Relaxed structures from a DFT study of CCHCHCHC adsorbed on Mo(110) precovered with 10.7 O per nm²

They can include metastable forms and reference structures, such as a clean host or a free molecule. Learned potentials proposed many of the starting structures, and made any amorphous part.

A slab (C5H3Mo64O12), relaxed in rev-vdW-DF2 with the first 32 atoms held:
84
Lattice="10.9074 0 0 -3.6358 10.2836 0 0 0 22.5" pbc="T T F"
Mo 0 0 6
Mo 2.727 0 6
Mo 5.454 0 6
Mo 8.181 0 6
Mo -0.909 2.571 6
Mo 1.818 2.571 6
Mo 4.545 2.571 6
Mo 7.272 2.571 6
Mo -1.818 5.142 6
Mo 0.909 5.142 6
Mo 3.636 5.142 6
Mo 6.363 5.142 6
Mo -2.727 7.713 6
Mo 0 7.713 6
Mo 2.727 7.713 6
Mo 5.454 7.713 6
Mo 0.909 1.285 8.226
Mo 3.636 1.285 8.226
Mo 6.363 1.285 8.226
Mo 9.089 1.285 8.226
Mo 0 3.856 8.226
Mo 2.727 3.856 8.226
Mo 5.454 3.856 8.226
Mo 8.181 3.856 8.226
Mo -0.909 6.427 8.226
Mo 1.818 6.427 8.226
Mo 4.545 6.427 8.226
Mo 7.272 6.427 8.226
Mo -1.818 8.998 8.226
Mo 0.909 8.998 8.226
Mo 3.636 8.998 8.226
Mo 6.363 8.998 8.226
Mo 10.021 2.487 10.446
Mo 7.277 2.574 10.448
Mo 2.709 7.767 10.449
Mo 7.289 10.196 10.444
Mo 5.437 0.041 10.458
Mo 1.863 2.524 10.484
Mo 4.522 2.603 10.531
Mo -1.784 5.062 10.451
Mo 0.927 5.113 10.457
Mo 6.376 5.134 10.45
Mo 3.625 5.175 10.474
Mo -2.691 7.637 10.462
Mo 0.035 7.654 10.468
Mo 5.454 7.692 10.468
Mo -0.866 10.234 10.486
Mo 4.552 10.274 10.47
Mo 1.023 0.884 12.633
Mo 9.213 1.161 12.73
Mo 6.486 1.409 12.68
Mo 0.116 3.447 12.667
Mo 8.294 3.723 12.716
Mo 5.544 3.985 12.701
Mo -0.789 6.016 12.71
Mo 7.379 6.309 12.716
Mo 4.61 6.563 12.662
Mo -1.668 8.587 12.702
Mo 6.486 8.884 12.717
Mo 3.727 9.114 12.658
Mo 0.881 9.481 12.748
Mo 2.673 4.241 12.758
Mo 1.882 6.852 12.786
Mo 3.524 1.722 12.979
O 2.627 0.008 13.707
O 1.743 2.524 13.71
C 0.855 5.125 13.71
C 0.031 7.697 13.683
O 10.527 0.195 13.927
O 7.717 0.39 13.902
O 5.009 0.766 13.905
O 9.606 2.759 13.933
O 6.819 3.016 13.92
O 8.681 5.348 13.924
O 5.861 5.618 13.904
O 7.779 7.924 13.923
O 4.972 8.147 13.887
O 4.066 3.404 13.951
C 0.986 7.871 14.728
C 1.72 5.48 14.776
C 1.867 6.845 15.174
H 1.145 8.861 15.19
H 2.342 4.742 15.305
H 2.651 7.106 15.887

A slab (C5H3Mo64O12), relaxed in rev-vdW-DF2 with the first 32 atoms held:
84
Lattice="10.9074 0 0 -3.6358 10.2836 0 0 0 22.5" pbc="T T F"
Mo 0 0 6
Mo 2.727 0 6
Mo 5.454 0 6
Mo 8.181 0 6
Mo -0.909 2.571 6
Mo 1.818 2.571 6
Mo 4.545 2.571 6
Mo 7.272 2.571 6
Mo -1.818 5.142 6
Mo 0.909 5.142 6
Mo 3.636 5.142 6
Mo 6.363 5.142 6
Mo -2.727 7.713 6
Mo 0 7.713 6
Mo 2.727 7.713 6
Mo 5.454 7.713 6
Mo 0.909 1.285 8.226
Mo 3.636 1.285 8.226
Mo 6.363 1.285 8.226
Mo 9.089 1.285 8.226
Mo 0 3.856 8.226
Mo 2.727 3.856 8.226
Mo 5.454 3.856 8.226
Mo 8.181 3.856 8.226
Mo -0.909 6.427 8.226
Mo 1.818 6.427 8.226
Mo 4.545 6.427 8.226
Mo 7.272 6.427 8.226
Mo -1.818 8.998 8.226
Mo 0.909 8.998 8.226
Mo 3.636 8.998 8.226
Mo 6.363 8.998 8.226
Mo 8.181 0.012 10.436
Mo -0.885 2.51 10.438
Mo 7.274 2.577 10.448
Mo 6.381 5.127 10.429
Mo 9.114 5.068 10.449
Mo -2.695 7.642 10.436
Mo 5.446 7.707 10.443
Mo 7.279 10.216 10.435
Mo 5.452 0.023 10.476
Mo 1.858 2.534 10.486
Mo 4.525 2.594 10.523
Mo 0.931 5.136 10.484
Mo 3.626 5.179 10.475
Mo 0.051 7.656 10.494
Mo 2.699 7.761 10.491
Mo -0.87 10.243 10.488
Mo 1.015 0.933 12.633
Mo 4.575 6.519 12.561
Mo 6.49 8.946 12.631
Mo 9.187 1.197 12.709
Mo 6.47 1.399 12.681
Mo 0.084 3.473 12.662
Mo 8.267 3.746 12.707
Mo 5.522 3.981 12.682
Mo -0.834 6.05 12.699
Mo 7.301 6.363 12.697
Mo -1.696 8.625 12.674
Mo 3.763 9.137 12.692
Mo 2.608 4.309 12.803
Mo 0.828 9.482 12.782
Mo 3.493 1.764 12.983
Mo 1.914 6.95 13.165
O 2.614 0.038 13.712
O 1.717 2.564 13.728
C 0.79 5.162 13.723
C -0.073 7.728 13.709
O 10.483 0.206 13.893
O 7.727 0.397 13.923
O 4.974 0.781 13.897
O 9.576 2.793 13.935
O 6.791 3.023 13.905
O 4.026 3.451 13.933
O 8.628 5.387 13.891
O 5.811 5.638 13.878
O 7.705 7.98 13.885
O 3.656 7.619 13.993
C 0.674 7.851 14.928
C 1.453 5.467 14.951
H 0.747 8.822 15.438
H 2.046 4.714 15.488
C 1.421 6.782 15.487
H 2.081 7.01 16.326

A slab (Mo64O12), relaxed in rev-vdW-DF2 with the first 32 atoms held:
76
Lattice="10.9074 0 0 -3.6358 10.2836 0 0 0 22.5" pbc="T T F"
Mo 0 0 6
Mo 2.727 0 6
Mo 5.454 0 6
Mo 8.181 0 6
Mo -0.909 2.571 6
Mo 1.818 2.571 6
Mo 4.545 2.571 6
Mo 7.272 2.571 6
Mo -1.818 5.142 6
Mo 0.909 5.142 6
Mo 3.636 5.142 6
Mo 6.363 5.142 6
Mo -2.727 7.713 6
Mo 0 7.713 6
Mo 2.727 7.713 6
Mo 5.454 7.713 6
Mo 0.909 1.285 8.226
Mo 3.636 1.285 8.226
Mo 6.363 1.285 8.226
Mo 9.089 1.285 8.226
Mo 0 3.856 8.226
Mo 2.727 3.856 8.226
Mo 5.454 3.856 8.226
Mo 8.181 3.856 8.226
Mo -0.909 6.427 8.226
Mo 1.818 6.427 8.226
Mo 4.545 6.427 8.226
Mo 7.272 6.427 8.226
Mo -1.818 8.998 8.226
Mo 0.909 8.998 8.226
Mo 3.636 8.998 8.226
Mo 6.363 8.998 8.226
Mo 0.947 5.136 10.45
Mo 3.671 5.135 10.423
Mo 0.022 7.701 10.429
Mo 2.734 7.705 10.429
Mo 5.444 0.003 10.451
Mo 1.875 2.543 10.493
Mo -0.877 2.553 10.485
Mo 4.541 2.555 10.516
Mo 7.271 2.574 10.482
Mo -1.779 5.12 10.473
Mo 6.385 5.132 10.466
Mo -2.69 7.671 10.475
Mo 5.459 7.689 10.479
Mo 7.271 10.239 10.455
Mo -0.884 10.262 10.498
Mo 4.545 10.276 10.478
Mo 0.134 3.666 12.628
Mo 1.876 6.469 12.551
Mo 1.015 9.012 12.612
Mo 0.895 0.959 12.663
Mo 9.134 1.224 12.748
Mo 6.388 1.331 12.688
Mo 8.271 3.782 12.739
Mo 5.523 3.943 12.731
Mo 2.797 4.055 12.674
Mo -0.778 6.262 12.663
Mo 7.377 6.344 12.726
Mo 4.584 6.512 12.682
Mo -1.672 8.777 12.719
Mo 6.472 8.909 12.713
Mo 3.706 9.041 12.653
Mo 3.428 1.493 13.104
O 1.648 2.658 13.693
O 4.896 0.35 13.782
O 2.264 0.099 13.927
O 10.4 0.242 13.944
O 7.663 0.336 13.876
O 9.649 2.859 13.882
O 6.818 2.956 13.911
O 8.789 5.443 13.886
O 5.884 5.59 13.903
O 7.811 7.979 13.903
O 4.966 8.107 13.882
O 4.08 3.174 13.962
